Relaxed structures from a DFT study of Y in place of Hf paired with a vacancy of O at the 180° domain wall on (010) in polar orthorhombic (Pca21) HfO2

They can include metastable forms and reference structures, such as a clean host or a free molecule. Learned potentials proposed many of the starting structures, and made any amorphous part.

The defect with the wall at one place (Hf55O111Y, charge +1), relaxed in r2SCAN+rVV10:
167
Lattice="5.0433 5.2312 0 -5.0433 5.2312 0 -0.0003 0.0004 35.0607" pbc="T T T"
O 1.179 1.247 0.232
O 1.179 6.478 0.232
O -1.342 6.598 0.231
O 3.701 6.598 0.231
Hf -0.042 2.797 1.145
Hf -2.563 5.05 1.146
Hf 2.48 5.051 1.146
Hf -0.042 8.028 1.145
O 1.834 3.282 2.105
O -0.686 4.568 2.104
O 4.357 4.568 2.105
O 1.834 8.514 2.105
O -0.672 1.954 2.882
O -3.192 5.899 2.882
O 1.851 5.899 2.883
O -0.671 7.185 2.882
Hf -0.014 0.18 3.822
Hf -0.014 5.412 3.822
Hf -2.535 7.675 3.824
Hf 2.508 7.675 3.824
O -1.28 3.861 4.782
O -3.802 3.998 4.782
O 1.242 3.998 4.782
O -1.281 9.091 4.783
O 1.249 1.387 5.208
O -1.272 6.472 5.209
O 3.771 6.473 5.208
O 1.249 6.617 5.209
Hf -0.014 2.797 6.135
Hf -2.536 5.066 6.138
Hf 2.508 5.066 6.138
Hf -0.014 8.027 6.138
O 1.828 3.31 7.129
O -0.692 4.554 7.131
O 4.353 4.556 7.128
O 1.83 8.54 7.129
O -0.678 1.946 7.866
O -3.198 5.921 7.867
O 1.847 5.917 7.87
O -0.676 7.178 7.868
Hf 0.002 0.19 8.812
Hf 0.003 5.413 8.816
Hf -2.521 7.686 8.815
Hf 2.527 7.684 8.813
O -1.263 3.856 9.793
O -3.785 4.011 9.79
O 1.255 4.009 9.798
O -1.267 9.1 9.788
O 1.272 1.4 10.208
O -1.248 6.479 10.209
O 3.797 6.479 10.219
O 1.275 6.631 10.212
Hf 0.004 2.799 11.146
Hf -2.515 5.073 11.128
Hf 2.528 5.078 11.137
Hf 0.01 8.047 11.115
O -3.2 3.32 12.149
O 1.85 3.317 12.133
O -0.66 4.566 12.122
O 4.384 4.57 12.13
O -0.658 1.957 12.917
O -3.181 5.911 12.858
O 1.881 5.932 12.882
O -0.655 7.189 12.857
Hf 0.017 0.186 13.829
Hf 0.01 5.463 13.791
Hf -2.473 7.678 13.786
Hf 2.529 7.704 13.831
O -1.249 3.924 14.752
O -3.774 4.024 14.846
O 1.266 4.025 14.765
O -1.27 9.119 14.754
O 1.309 1.417 15.165
O -1.23 6.473 15.238
O 1.285 6.652 15.212
O -1.215 1.331 15.345
Hf 0.101 2.9 15.968
Hf -2.523 5.069 16.184
Hf 2.527 5.093 16.186
Hf -0.015 8.04 16.174
O 4.272 4.542 17.076
O 1.753 3.365 17.183
O -0.75 4.345 17.222
O 1.751 8.603 17.268
O -3.251 6.042 17.79
O 1.907 5.984 17.906
O -0.669 7.123 17.888
Y 0.016 0.025 18.917
Hf -0.025 5.359 18.893
Hf -2.536 7.658 18.897
Hf 2.333 7.717 19.03
O -1.27 3.798 19.791
O 1.248 4.004 19.839
O -1.314 8.955 19.949
O -3.782 3.929 19.99
O 3.708 6.533 20.14
O -1.291 6.38 20.224
O 1.273 1.404 20.285
O 1.175 6.57 20.3
Hf -0.02 2.765 21.231
Hf 2.506 5.035 21.252
Hf -2.532 5.054 21.302
Hf -0.056 7.971 21.314
O 1.815 3.293 22.207
O -0.695 4.541 22.179
O 4.353 4.568 22.183
O 1.816 8.496 22.236
O -0.731 1.915 22.927
O 1.789 5.887 22.95
O -3.25 5.894 22.97
O -0.762 7.137 22.974
Hf -0.072 0.164 23.948
Hf -0.066 5.381 23.95
Hf 2.455 7.645 23.95
Hf -2.607 7.659 23.957
O -1.371 3.967 24.841
O 3.668 3.97 24.838
O 1.145 3.848 24.857
O 1.148 9.076 24.853
O 1.173 1.352 25.304
O -1.345 6.465 25.306
O 3.705 6.465 25.3
O 1.175 6.574 25.297
Hf -2.64 5.036 26.246
Hf 2.406 5.037 26.249
Hf -0.119 8.012 26.244
Hf -0.12 2.784 26.253
O -1.994 3.264 27.176
O 3.049 3.264 27.175
O 0.529 4.558 27.181
O 0.525 9.79 27.179
O 0.532 1.937 27.961
O -1.993 5.887 27.959
O 3.054 5.89 27.957
O 0.533 7.167 27.956
Hf -0.12 0.166 28.926
Hf -0.122 5.399 28.926
Hf -2.643 7.661 28.926
Hf 2.4 7.661 28.927
O 1.142 3.849 29.852
O -1.381 3.98 29.851
O 3.662 3.981 29.851
O 1.141 9.08 29.852
O 1.148 1.235 30.288
O 1.147 6.467 30.286
O -1.374 6.597 30.287
O 3.669 6.596 30.287
Hf -0.119 2.786 31.235
Hf -2.64 5.048 31.237
Hf 2.403 5.048 31.237
Hf -0.119 8.018 31.236
O -1.985 3.275 32.18
O 3.058 3.275 32.18
O 0.535 4.562 32.179
O 0.535 9.793 32.179
O 0.549 1.949 32.961
O -1.973 5.89 32.961
O 3.07 5.89 32.961
O 0.549 7.18 32.96
Hf -0.094 0.179 33.913
Hf -0.094 5.41 33.913
Hf -2.616 7.663 33.915
Hf 2.427 7.663 33.915
O -1.316 3.862 34.833
O -3.837 3.983 34.831
O 1.207 3.983 34.832
O -1.316 9.093 34.833
